Relaxed structures from a DFT study of an O vacancy in amorphous In-Ga oxide (In:Ga = 1:1)

They can include metastable forms and reference structures, such as a clean host or a free molecule. Learned potentials proposed many of the starting structures, and made any amorphous part.

A periodic cell (Ga36In36O107, charge +2), relaxed in r2SCAN:
179
Lattice="13.1988 0 0 0 13.1988 0 0 0 13.1988" pbc="T T T"
O 6.375 3.514 0.14
O 9.176 11.667 0.122
In 12.398 9.508 0.212
Ga 7.376 12.256 0.172
In 7.006 7.543 0.282
In 4.865 9.981 0.26
Ga 10.469 13.118 0.427
Ga 6.069 1.687 0.512
Ga 5.097 4.774 0.516
O 8.982 6.811 0.539
O 0.65 3.796 0.621
O 2.321 6.121 0.705
O 3.016 8.99 0.669
O 1.338 11.774 0.913
O 11.56 11.704 1.055
In 8.902 3.102 1.343
O 6.605 9.292 1.34
O 12.793 1.09 1.379
O 10.673 9.085 1.436
O 3.901 11.329 1.426
O 5.792 6.166 1.578
O 4.844 0.951 1.722
O 10.941 3.593 1.701
Ga 13.105 12.496 1.746
O 9.929 1.078 1.78
O 3.887 3.98 1.804
Ga 10.185 7.345 1.808
O 0.537 9.297 1.823
Ga 2.285 10.299 1.789
In 12.635 4.87 1.895
O 11.987 6.81 1.935
O 7.181 12.202 2.027
O 7.285 2.015 2.167
In 9.765 10.735 2.16
Ga 11.621 2.061 2.494
Ga 4.049 2.304 2.64
In 2.858 5.744 2.675
In 5.118 12.219 2.778
O 8.198 4.388 2.894
Ga 13.158 7.952 2.954
Ga 6.828 9.464 3.143
In 8.331 0.435 3.286
O 12.985 3.37 3.356
O 2.562 1.559 3.482
O 0.951 6.446 3.461
Ga 5.825 6.356 3.45
O 9.682 6.987 3.523
O 13.072 12.173 3.521
O 2.528 10.133 3.617
Ga 6.908 3.207 3.705
O 4.113 7.024 3.708
O 8.566 9.872 3.719
O 10.059 12.189 3.651
O 5.383 10.29 3.806
O 6.854 7.78 3.948
Ga 1.421 2.872 4.045
O 5.173 2.58 4.07
Ga 9.228 5.3 4.066
O 11.383 1.431 4.236
O 2.525 4.346 4.254
O 12.686 9.014 4.377
Ga 11.661 12.849 4.473
O 6.13 4.9 4.593
O 8.061 2.061 4.665
In 3.999 8.954 4.724
In 0.851 10.659 4.657
O 4.757 12.868 4.684
O 10.541 4.448 5
O 7.732 12.48 4.98
In 8.61 8.015 5.119
In 3.007 0.545 5.388
In 12.088 3.09 5.445
In 4.286 3.796 5.53
In 9.337 11.205 5.498
In 1.396 6.211 5.569
O 0.805 2.214 5.676
O 8.481 5.956 5.719
O 2.365 8.101 5.738
O 1.578 12.344 5.716
Ga 6.151 12.719 5.87
O 10.095 9.19 6.026
O 11.525 11.852 5.974
O 0.011 4.727 6.362
In 12.116 8.973 6.402
Ga 7.734 1.946 6.479
Ga 6.865 5.305 6.542
O 3.335 2.187 6.646
O 4.9 9.49 6.641
O 6.076 1.198 6.707
Ga 9.739 4.406 6.693
O 2.873 5.056 6.713
O 5.46 6.741 6.657
O 0.672 10.14 6.75
O 8.076 3.692 6.87
O 7.755 8.594 7
O 0.134 7.382 7.051
O 10.928 2.985 7.212
O 5.498 4.167 7.17
In 1.605 3.342 7.332
Ga 1.833 8.73 7.445
Ga 1.818 11.716 7.433
O 6.361 11.673 7.375
O 3.692 12.597 7.374
Ga 6.029 8.29 7.491
O 9.425 11.435 7.597
O 8.723 0.969 7.684
Ga 4.063 6.085 7.697
Ga 4.669 10.964 7.804
O 10.297 5.548 8.05
In 12.373 5.802 8.062
O 2.859 10.285 8.102
In 11.621 11.863 8.103
In 9.295 9.371 8.209
In 4.606 1.14 8.257
O 2.916 7.407 8.327
Ga 10.173 1.851 8.412
O 11.522 9.709 8.354
O 7.206 5.594 8.463
O 0.68 12.366 8.723
In 7.862 12.418 8.704
O 0.937 4.84 8.887
O 11.379 0.561 8.966
Ga 5.837 4.195 9.03
O 1.08 2.215 9.065
Ga 8.802 6.122 9.088
O 4.44 2.923 9.256
O 5.835 8.178 9.341
O 4.512 5.509 9.419
O 1.168 8.933 9.435
O 9.411 7.777 9.561
O 6.262 0.355 9.701
O 8.176 10.504 9.74
O 4.897 10.778 9.746
Ga 1.416 0.533 9.774
In 1.607 6.779 9.793
O 12.592 6.959 9.929
O 3.274 0.553 9.977
O 9.569 2.531 10.005
In 12.489 9.421 10.215
In 2.967 9.763 10.203
Ga 0.76 3.629 10.302
O 11.143 11.423 10.413
O 6.771 3.42 10.48
Ga 10.756 0.049 10.629
O 8.914 13.012 10.567
In 6.559 9.629 10.676
In 7.737 1.556 10.831
O 8.872 5.449 10.844
In 4.956 6.889 10.84
In 4.759 12.602 11.05
O 12.372 3.192 11.149
In 3.9 2.598 11.184
O 2.955 7.731 11.229
In 10.441 3.948 11.292
O 1.111 5.392 11.423
In 9.506 10.51 11.428
O 0.832 0.246 11.562
O 1.861 2.883 11.682
Ga 12.739 6.379 11.716
In 9.669 7.305 11.719
O 3.077 11.25 11.68
O 11.048 8.978 11.752
O 0.278 10.424 11.847
Ga 7.438 4.46 11.853
O 8.191 8.883 11.992
O 5.455 8.506 12.123
O 11.192 0.824 12.234
O 4.934 1.19 12.221
O 11.164 5.746 12.245
O 6.36 5.946 12.157
Ga 1.401 11.81 12.241
O 3.888 4.522 12.284
O 6.15 11.366 12.294
O 8.865 3.421 12.538
O 0.311 7.777 12.616
In 0.023 1.949 12.661
Ga 2.075 4.532 12.842
O 7.519 0.823 12.867
Ga 2.126 7.708 12.966

A periodic cell (Ga36In36O107, charge +2), relaxed in HSE06:
179
Lattice="13.1988 0 0 0 13.1988 0 0 0 13.1988" pbc="T T T"
O 6.356 3.506 0.125
O 9.169 11.662 0.126
In 12.417 9.472 0.201
Ga 7.373 12.261 0.164
In 7.013 7.526 0.272
In 4.886 9.964 0.277
Ga 10.461 13.112 0.436
Ga 6.054 1.685 0.504
Ga 5.083 4.757 0.532
O 8.997 6.844 0.535
O 0.638 3.799 0.61
O 3.022 8.998 0.64
O 2.34 6.116 0.712
O 1.326 11.761 0.908
O 11.549 11.713 1.079
O 6.6 9.257 1.339
O 12.795 1.085 1.369
In 8.909 3.093 1.361
O 10.711 9.079 1.443
O 3.907 11.313 1.423
O 5.815 6.148 1.572
O 4.84 0.966 1.733
O 10.945 3.572 1.71
O 9.923 1.07 1.788
O 3.894 3.991 1.838
Ga 10.201 7.344 1.814
O 0.547 9.272 1.809
Ga 2.287 10.287 1.774
Ga 13.104 12.492 1.75
In 12.62 4.845 1.886
O 11.998 6.783 1.966
O 7.147 12.225 2.014
O 7.289 2.021 2.165
In 9.815 10.724 2.172
Ga 11.632 2.048 2.496
Ga 4.053 2.313 2.662
In 2.861 5.752 2.691
In 5.106 12.216 2.771
O 8.223 4.366 2.92
Ga 13.173 7.948 2.964
Ga 6.835 9.456 3.136
In 8.31 0.421 3.278
O 12.997 3.375 3.356
Ga 5.839 6.357 3.444
O 2.57 1.575 3.516
O 0.983 6.471 3.491
O 9.681 6.985 3.521
O 13.063 12.166 3.525
O 2.522 10.116 3.604
Ga 6.917 3.201 3.715
O 4.131 7.039 3.684
O 8.574 9.875 3.692
O 10.055 12.185 3.658
O 5.379 10.274 3.784
O 6.872 7.778 3.944
O 5.179 2.597 4.085
Ga 1.426 2.888 4.068
Ga 9.231 5.306 4.085
O 11.412 1.432 4.235
O 2.539 4.353 4.265
O 12.702 9.03 4.375
Ga 11.654 12.848 4.474
O 6.138 4.908 4.593
In 0.868 10.668 4.65
O 8.044 2.026 4.664
In 3.998 8.955 4.715
O 4.766 12.861 4.678
O 10.543 4.453 5.016
O 7.73 12.463 4.975
In 8.618 8.019 5.115
In 3.033 0.542 5.396
In 12.083 3.102 5.449
In 4.285 3.793 5.544
In 9.334 11.205 5.498
In 1.397 6.221 5.586
O 0.791 2.248 5.692
O 8.484 5.97 5.724
O 2.384 8.094 5.748
O 1.61 12.34 5.705
Ga 6.156 12.715 5.871
O 10.101 9.199 6.015
O 11.501 11.874 5.985
O 0.008 4.747 6.367
In 12.12 8.996 6.392
Ga 7.729 1.939 6.479
Ga 6.865 5.308 6.537
O 3.326 2.188 6.649
O 4.896 9.498 6.636
O 6.073 1.188 6.715
Ga 9.74 4.394 6.703
O 2.869 5.054 6.723
O 5.465 6.744 6.676
O 0.683 10.143 6.732
O 8.071 3.692 6.831
O 0.118 7.4 7.039
O 7.759 8.615 6.984
O 10.907 2.957 7.2
O 5.49 4.181 7.174
In 1.595 3.353 7.338
Ga 1.84 8.735 7.441
Ga 1.815 11.72 7.428
O 6.355 11.677 7.381
O 3.696 12.601 7.382
Ga 6.036 8.303 7.478
O 9.406 11.427 7.592
O 8.701 0.977 7.705
Ga 4.066 6.081 7.702
Ga 4.664 10.967 7.808
O 10.313 5.527 8.058
In 12.378 5.824 8.055
O 2.854 10.289 8.101
In 11.587 11.869 8.1
In 9.286 9.375 8.208
In 4.606 1.142 8.264
O 2.9 7.394 8.325
O 11.524 9.73 8.347
Ga 10.161 1.846 8.426
O 7.227 5.576 8.454
O 0.681 12.386 8.705
In 7.853 12.411 8.707
O 0.916 4.845 8.893
O 11.352 0.543 8.974
Ga 5.848 4.2 9.035
O 1.077 2.227 9.063
Ga 8.815 6.115 9.085
O 4.475 2.911 9.282
O 5.857 8.196 9.331
O 4.533 5.519 9.423
O 1.169 8.943 9.443
O 9.418 7.775 9.539
O 6.245 0.342 9.703
Ga 1.412 0.542 9.767
In 1.608 6.786 9.796
O 8.178 10.505 9.751
O 4.884 10.773 9.751
O 12.611 6.97 9.918
O 3.268 0.564 9.973
O 9.571 2.53 10.022
In 12.484 9.426 10.205
In 2.958 9.771 10.198
Ga 0.741 3.631 10.302
O 11.104 11.414 10.422
O 6.805 3.423 10.472
O 8.889 13.03 10.548
Ga 10.727 0.037 10.636
In 6.558 9.644 10.675
In 7.713 1.549 10.811
O 8.878 5.456 10.842
In 4.983 6.915 10.816
In 4.74 12.6 11.05
In 3.877 2.582 11.188
O 12.361 3.2 11.166
O 2.971 7.731 11.216
In 10.429 3.95 11.303
O 1.115 5.399 11.419
In 9.508 10.481 11.439
O 0.827 0.253 11.556
O 3.038 11.268 11.642
O 1.844 2.885 11.672
Ga 12.743 6.386 11.7
In 9.67 7.3 11.708
O 11.056 8.959 11.743
O 0.239 10.436 11.845
Ga 7.433 4.46 11.861
O 8.196 8.873 11.976
O 6.361 5.953 12.14
O 5.469 8.514 12.113
O 11.183 0.8 12.236
O 4.905 1.177 12.223
O 11.168 5.756 12.214
Ga 1.375 11.811 12.234
O 3.874 4.476 12.312
O 6.136 11.365 12.301
O 8.873 3.475 12.579
O 0.333 7.766 12.609
In 0.017 1.945 12.651
O 7.496 0.824 12.848
Ga 2.065 4.532 12.84
Ga 2.149 7.692 12.957

A periodic cell (Ga36In36O107, charge +2), relaxed in r2SCAN:
179
Lattice="13.1988 0 0 0 13.1988 0 0 0 13.1988" pbc="T T T"
O 6.334 3.515 0.113
Ga 7.412 12.244 0.091
In 7.004 7.564 0.244
In 12.338 9.58 0.207
In 4.851 10.018 0.234
Ga 6.035 1.669 0.464
Ga 5.077 4.789 0.525
O 8.983 6.818 0.501
Ga 10.442 12.953 0.454
O 0.629 3.774 0.581
O 2.234 6.159 0.689
O 2.992 9.011 0.667
O 1.356 11.817 0.937
O 11.581 11.614 1.143
In 8.861 2.995 1.3
O 6.572 9.275 1.33
O 12.821 1.104 1.404
O 5.806 6.172 1.546
O 3.917 11.292 1.498
O 10.89 3.488 1.625
O 10.664 9.091 1.552
O 4.786 0.978 1.655
In 12.505 4.826 1.737
O 9.93 0.96 1.798
O 3.849 4.046 1.803
Ga 10.174 7.324 1.773
O 0.482 9.357 1.816
Ga 2.275 10.316 1.805
Ga 13.099 12.518 1.76
O 11.989 6.792 1.887
O 7.124 12.212 1.914
O 7.251 1.954 2.127
Ga 11.574 1.992 2.494
Ga 4.021 2.335 2.577
In 2.825 5.872 2.647
In 5.172 12.252 2.787
O 8.186 4.324 2.86
Ga 13.078 8.013 2.919
Ga 6.89 9.415 3.112
In 10.582 10.413 3.081
In 8.309 0.31 3.229
O 12.904 3.458 3.318
O 2.464 1.698 3.358
Ga 5.841 6.348 3.418
O 0.972 6.669 3.525
O 9.714 6.906 3.482
O 12.859 12.175 3.526
O 2.41 10.132 3.648
Ga 6.906 3.134 3.666
O 4.153 7.088 3.651
O 5.471 10.279 3.843
Ga 1.374 3.034 3.93
O 6.951 7.718 3.872
O 5.142 2.596 4.022
Ga 9.22 5.229 4.033
O 8.59 9.808 3.982
O 9.952 12.163 3.96
O 2.478 4.488 4.236
O 12.289 9.254 4.203
O 11.393 1.443 4.266
O 4.448 12.998 4.529
O 8.107 2 4.591
O 6.113 4.892 4.578
In 3.99 9.011 4.673
In 0.747 10.805 4.657
O 7.174 12.53 4.728
Ga 11.518 12.875 4.69
O 10.536 4.428 4.994
In 8.694 7.907 5.117
In 2.767 0.728 5.297
In 12.104 3.101 5.425
In 4.289 3.826 5.492
O 0.877 2.253 5.576
In 1.438 6.213 5.558
O 8.473 5.889 5.7
O 2.487 8.059 5.752
In 8.097 11.004 5.762
O 1.627 12.352 5.79
Ga 5.711 12.924 5.879
O 12.007 11.841 6.073
Ga 7.791 1.899 6.4
O 0.026 4.715 6.356
O 10.245 8.332 6.413
In 12.144 8.958 6.412
Ga 6.874 5.274 6.513
O 3.328 2.238 6.636
O 5.551 6.797 6.637
O 4.883 9.539 6.627
O 6.072 1.362 6.673
Ga 9.74 4.365 6.687
O 2.9 5.094 6.715
O 0.744 10.033 6.658
O 8.07 3.646 6.841
O 7.708 8.985 6.77
O 0.225 7.377 7.021
O 10.932 2.931 7.165
O 5.443 4.254 7.174
O 6.541 11.673 7.188
O 4.135 12.678 7.153
In 1.612 3.385 7.323
Ga 6.067 8.373 7.428
Ga 1.948 8.714 7.417
O 9.418 11.323 7.381
Ga 1.59 11.604 7.437
O 8.794 0.903 7.578
Ga 4.141 6.105 7.664
Ga 4.726 11.011 7.762
In 12.37 5.847 8.022
O 10.324 5.432 8.101
O 2.873 10.415 8.067
In 11.518 11.885 8.083
In 4.625 1.226 8.249
In 9.402 9.282 8.168
Ga 10.175 1.841 8.403
O 7.243 5.566 8.435
O 3.017 7.451 8.356
O 11.588 9.757 8.35
In 7.921 12.421 8.669
O 0.634 12.341 8.779
O 0.931 4.863 8.879
O 11.381 0.572 8.987
O 1.075 2.222 9.035
Ga 5.849 4.228 9.027
Ga 8.836 6.053 9.09
O 4.407 2.986 9.255
O 5.953 8.207 9.274
O 4.548 5.554 9.413
O 1.212 8.975 9.392
O 9.403 7.729 9.543
O 6.285 0.365 9.633
Ga 1.426 0.539 9.747
O 8.24 10.496 9.665
O 4.94 10.799 9.674
O 3.28 0.472 9.827
In 1.629 6.799 9.762
O 9.531 2.603 9.936
O 12.61 7.016 9.888
In 12.535 9.481 10.214
In 2.996 9.804 10.167
Ga 0.745 3.634 10.284
O 11.133 11.417 10.369
O 8.94 13.093 10.442
O 6.738 3.433 10.481
In 6.598 9.669 10.641
Ga 10.777 0.035 10.658
In 7.741 1.583 10.793
In 4.984 6.953 10.799
O 8.876 5.436 10.857
In 4.775 12.63 10.985
O 12.361 3.159 11.131
In 3.923 2.698 11.198
O 2.956 7.762 11.21
In 10.44 3.943 11.275
O 1.09 5.425 11.404
In 9.517 10.477 11.395
O 0.898 0.27 11.558
O 1.869 2.916 11.649
Ga 12.734 6.441 11.677
In 9.667 7.296 11.694
O 11.056 8.974 11.745
O 3.113 11.258 11.677
Ga 7.421 4.466 11.858
O 8.181 8.858 11.942
O 0.27 10.487 11.856
O 6.37 5.978 12.118
O 5.447 8.56 12.072
O 4.891 1.203 12.155
O 11.191 5.741 12.236
O 6.144 11.37 12.224
O 11.23 0.727 12.293
O 3.866 4.582 12.289
Ga 1.439 11.834 12.257
O 8.848 3.4 12.509
O 0.29 7.849 12.574
In 0.009 1.921 12.651
O 7.478 0.838 12.799
Ga 2.043 4.562 12.823
Ga 2.1 7.751 12.933
O 9.172 11.732 13.048

A periodic cell (Ga36In36O107, charge +2), relaxed in HSE06:
179
Lattice="13.1988 0 0 0 13.1988 0 0 0 13.1988" pbc="T T T"
O 6.318 3.512 0.104
Ga 7.405 12.257 0.076
In 7.012 7.549 0.237
In 12.346 9.579 0.203
In 4.878 9.999 0.253
Ga 6.022 1.674 0.452
Ga 5.064 4.774 0.545
O 8.996 6.848 0.493
Ga 10.449 12.94 0.452
O 0.614 3.781 0.571
O 3 9.02 0.644
O 2.252 6.16 0.695
O 1.354 11.806 0.926
O 11.59 11.608 1.132
In 8.873 2.992 1.318
O 6.581 9.247 1.335
O 12.816 1.096 1.389
O 5.825 6.157 1.544
O 3.926 11.282 1.485
O 10.7 9.075 1.575
O 4.789 0.998 1.663
O 10.894 3.475 1.658
O 9.93 0.947 1.793
O 3.855 4.054 1.84
In 12.51 4.797 1.765
Ga 10.187 7.313 1.776
O 0.489 9.337 1.802
Ga 2.277 10.31 1.788
Ga 13.101 12.51 1.752
O 11.991 6.755 1.915
O 7.107 12.229 1.9
O 7.267 1.951 2.121
Ga 11.576 1.969 2.495
Ga 4.026 2.342 2.602
In 2.817 5.873 2.66
In 5.16 12.252 2.77
O 8.199 4.301 2.889
Ga 13.08 8.007 2.915
Ga 6.883 9.402 3.119
In 10.578 10.38 3.103
In 8.309 0.288 3.224
O 12.926 3.449 3.332
O 2.485 1.705 3.409
Ga 5.84 6.346 3.416
O 0.984 6.681 3.542
O 9.696 6.902 3.477
O 12.888 12.181 3.524
O 4.155 7.098 3.626
O 2.408 10.123 3.632
Ga 6.92 3.11 3.669
O 5.455 10.265 3.821
O 6.946 7.714 3.882
O 9.984 12.152 3.916
O 5.154 2.613 4.036
Ga 1.384 3.034 3.974
O 8.58 9.804 3.992
Ga 9.219 5.23 4.05
O 12.297 9.259 4.198
O 11.412 1.437 4.265
O 2.484 4.494 4.25
O 4.483 13 4.522
O 8.099 1.96 4.591
O 6.107 4.905 4.59
In 0.765 10.809 4.645
In 3.981 9.007 4.664
O 7.205 12.506 4.742
Ga 11.532 12.867 4.672
O 10.539 4.432 5.007
In 8.69 7.904 5.118
In 2.808 0.708 5.316
In 12.099 3.103 5.431
In 4.293 3.829 5.505
O 0.86 2.271 5.607
In 1.438 6.214 5.569
O 8.474 5.9 5.705
O 2.496 8.052 5.757
In 8.08 10.975 5.784
O 1.647 12.346 5.783
Ga 5.736 12.92 5.878
O 12.001 11.861 6.078
Ga 7.796 1.894 6.402
O 0.025 4.726 6.362
O 10.233 8.406 6.383
In 12.144 8.967 6.408
Ga 6.87 5.276 6.508
O 3.324 2.241 6.633
O 4.882 9.545 6.621
O 0.744 10.03 6.636
O 6.083 1.35 6.683
Ga 9.745 4.361 6.695
O 2.895 5.086 6.724
O 5.543 6.794 6.663
O 8.074 3.648 6.805
O 7.702 8.978 6.776
O 0.208 7.385 7.005
O 4.149 12.688 7.143
O 10.919 2.92 7.164
O 5.443 4.256 7.181
O 6.539 11.668 7.195
In 1.603 3.389 7.325
Ga 6.055 8.377 7.43
Ga 1.951 8.716 7.413
O 9.4 11.319 7.386
Ga 1.567 11.598 7.428
O 8.781 0.912 7.601
Ga 4.134 6.095 7.677
Ga 4.715 11.015 7.758
In 12.382 5.855 8.021
O 10.339 5.441 8.091
O 2.862 10.416 8.055
In 11.484 11.887 8.067
In 4.632 1.229 8.249
In 9.399 9.287 8.168
O 11.588 9.77 8.345
Ga 10.171 1.84 8.417
O 7.261 5.551 8.425
O 2.991 7.433 8.353
In 7.912 12.418 8.673
O 0.643 12.356 8.77
O 0.917 4.867 8.887
O 11.361 0.552 8.985
O 1.073 2.233 9.034
Ga 5.862 4.234 9.034
Ga 8.846 6.051 9.085
O 4.448 2.972 9.282
O 5.948 8.223 9.276
O 4.567 5.561 9.422
O 1.21 8.991 9.395
O 9.404 7.732 9.525
O 6.275 0.355 9.636
Ga 1.428 0.548 9.739
O 8.233 10.5 9.674
O 4.923 10.799 9.67
O 3.281 0.485 9.815
In 1.624 6.813 9.771
O 12.629 7.027 9.878
O 9.541 2.599 9.957
In 12.528 9.5 10.207
In 2.984 9.817 10.158
Ga 0.727 3.637 10.283
O 11.101 11.408 10.362
O 8.925 13.108 10.425
O 6.777 3.438 10.475
In 6.592 9.68 10.64
Ga 10.758 0.021 10.657
In 7.725 1.578 10.771
O 8.879 5.444 10.85
In 4.998 6.972 10.79
In 4.757 12.632 10.981
O 12.351 3.173 11.147
In 3.898 2.688 11.201
O 2.965 7.769 11.2
In 10.43 3.953 11.285
O 1.091 5.442 11.405
In 9.512 10.462 11.399
O 0.899 0.284 11.552
O 1.853 2.926 11.638
O 3.079 11.279 11.634
Ga 12.736 6.46 11.668
In 9.666 7.3 11.681
O 11.059 8.973 11.742
O 0.24 10.503 11.85
Ga 7.418 4.469 11.865
O 8.182 8.853 11.925
O 6.372 5.986 12.106
O 5.46 8.566 12.071
O 4.861 1.197 12.155
O 11.186 5.764 12.192
O 6.128 11.371 12.228
Ga 1.42 11.84 12.245
O 11.23 0.706 12.284
O 3.852 4.545 12.319
In 0.002 1.921 12.642
O 8.86 3.459 12.552
O 0.302 7.853 12.575
O 7.453 0.845 12.773
Ga 2.028 4.569 12.821
Ga 2.112 7.744 12.928
O 9.163 11.742 13.027

A periodic cell (Ga36In36O107, charge +2), relaxed in r2SCAN:
179
Lattice="13.1988 0 0 0 13.1988 0 0 0 13.1988" pbc="T T T"
O 6.4 3.512 0.125
Ga 7.459 12.24 0.102
In 7.052 7.556 0.248
In 12.382 9.581 0.214
In 4.903 10.007 0.256
Ga 6.087 1.664 0.476
Ga 5.13 4.785 0.51
O 9.032 6.816 0.507
Ga 10.486 12.955 0.452
O 0.673 3.774 0.585
O 2.29 6.152 0.684
O 3.037 9.008 0.68
O 1.404 11.823 0.948
O 11.628 11.617 1.134
In 8.89 3.006 1.292
O 6.626 9.267 1.34
O 12.86 1.106 1.408
O 5.856 6.171 1.541
O 3.961 11.29 1.51
O 10.92 3.488 1.619
O 10.707 9.097 1.556
O 4.839 0.972 1.681
In 12.527 4.832 1.707
O 9.971 0.962 1.798
O 3.91 4.057 1.807
Ga 10.22 7.332 1.78
O 0.532 9.355 1.813
Ga 2.314 10.317 1.818
Ga 13.141 12.519 1.763
O 12.035 6.8 1.893
O 7.162 12.216 1.923
O 7.295 1.954 2.137
Ga 11.608 1.995 2.491
Ga 4.069 2.352 2.568
In 2.874 5.89 2.645
In 5.21 12.247 2.805
O 8.226 4.315 2.871
Ga 13.125 8.022 2.928
Ga 6.944 9.405 3.123
In 10.649 10.416 3.094
In 8.358 0.313 3.222
O 2.495 1.722 3.324
O 12.932 3.477 3.306
Ga 5.891 6.348 3.413
O 1.029 6.688 3.53
O 9.762 6.903 3.488
O 12.878 12.157 3.523
O 4.208 7.099 3.645
Ga 6.937 3.133 3.675
O 2.447 10.141 3.663
O 5.519 10.274 3.842
Ga 1.408 3.069 3.9
O 7.008 7.709 3.882
O 5.17 2.571 4.041
Ga 9.257 5.229 4.038
O 8.644 9.801 3.986
O 9.985 12.167 3.957
O 2.527 4.501 4.227
O 12.331 9.261 4.199
O 11.44 1.445 4.266
O 8.107 1.979 4.614
O 6.148 4.882 4.567
O 4.46 12.931 4.595
In 4.03 9.014 4.679
In 0.796 10.834 4.697
O 7.227 12.508 4.713
Ga 11.55 12.875 4.688
O 10.565 4.419 5
In 8.761 7.907 5.13
In 2.784 0.78 5.25
In 12.148 3.112 5.417
In 4.327 3.833 5.495
O 0.928 2.285 5.553
In 1.481 6.229 5.563
O 8.511 5.888 5.705
O 2.545 8.054 5.77
In 8.162 10.996 5.76
O 1.629 12.426 5.767
Ga 5.79 12.908 5.843
O 12.02 11.807 6.055
Ga 7.797 1.898 6.424
O 0.064 4.729 6.353
O 10.314 8.36 6.417
In 12.216 9.011 6.416
Ga 6.915 5.275 6.52
O 3.365 2.233 6.64
O 5.589 6.787 6.639
O 4.955 9.539 6.618
O 6.073 1.316 6.693
Ga 9.78 4.347 6.695
O 2.945 5.09 6.713
O 0.831 10.084 6.68
O 8.104 3.641 6.848
O 7.76 8.988 6.776
O 0.264 7.397 7.023
O 10.974 2.913 7.158
O 5.5 4.231 7.168
O 6.51 11.713 7.18
In 1.649 3.396 7.321
O 3.923 12.601 7.32
Ga 6.121 8.36 7.426
Ga 1.976 8.731 7.428
O 9.44 11.335 7.38
Ga 1.947 11.745 7.429
O 8.812 0.909 7.591
Ga 4.17 6.115 7.67
Ga 4.786 10.975 7.801
In 12.404 5.868 8.016
O 10.364 5.424 8.1
O 2.953 10.322 8.107
In 11.754 11.894 8.1
In 9.47 9.31 8.17
In 4.626 1.202 8.261
Ga 10.224 1.819 8.397
O 7.287 5.573 8.436
O 3.04 7.438 8.36
O 11.654 9.781 8.364
O 0.8 12.37 8.723
In 7.971 12.414 8.67
O 0.961 4.871 8.876
O 11.448 0.562 8.986
O 1.123 2.235 9.036
Ga 5.89 4.218 9.025
Ga 8.882 6.067 9.085
O 4.46 2.976 9.255
O 5.993 8.209 9.274
O 4.597 5.55 9.408
O 1.247 8.953 9.426
O 9.457 7.741 9.538
O 6.325 0.351 9.635
O 8.283 10.498 9.672
O 4.998 10.797 9.709
Ga 1.475 0.562 9.771
In 1.665 6.795 9.771
O 3.331 0.551 9.931
O 9.588 2.583 9.932
O 12.633 7.007 9.901
In 12.579 9.451 10.234
In 3.032 9.784 10.202
Ga 0.781 3.643 10.284
O 11.203 11.418 10.392
O 8.988 13.087 10.443
O 6.801 3.428 10.469
Ga 10.824 0.029 10.657
In 6.649 9.661 10.653
In 7.788 1.575 10.795
In 5.03 6.948 10.796
O 8.926 5.441 10.853
In 4.833 12.621 11.012
O 12.401 3.162 11.13
In 3.935 2.64 11.184
O 3.006 7.751 11.222
In 10.483 3.94 11.265
O 1.135 5.417 11.406
In 9.568 10.481 11.396
O 0.916 0.262 11.562
O 1.892 2.905 11.651
Ga 12.777 6.429 11.687
In 9.716 7.293 11.698
O 3.154 11.263 11.683
Ga 7.466 4.46 11.85
O 11.098 8.969 11.757
O 8.232 8.854 11.944
O 0.326 10.475 11.867
O 6.407 5.966 12.119
O 5.495 8.551 12.082
O 4.951 1.197 12.182
O 6.191 11.36 12.246
O 11.265 0.737 12.291
O 3.911 4.54 12.287
O 11.238 5.727 12.259
Ga 1.479 11.833 12.266
O 8.895 3.396 12.498
O 0.335 7.843 12.574
In 0.041 1.922 12.653
O 7.533 0.834 12.808
Ga 2.093 4.551 12.823
Ga 2.144 7.749 12.942
O 9.218 11.728 13.052
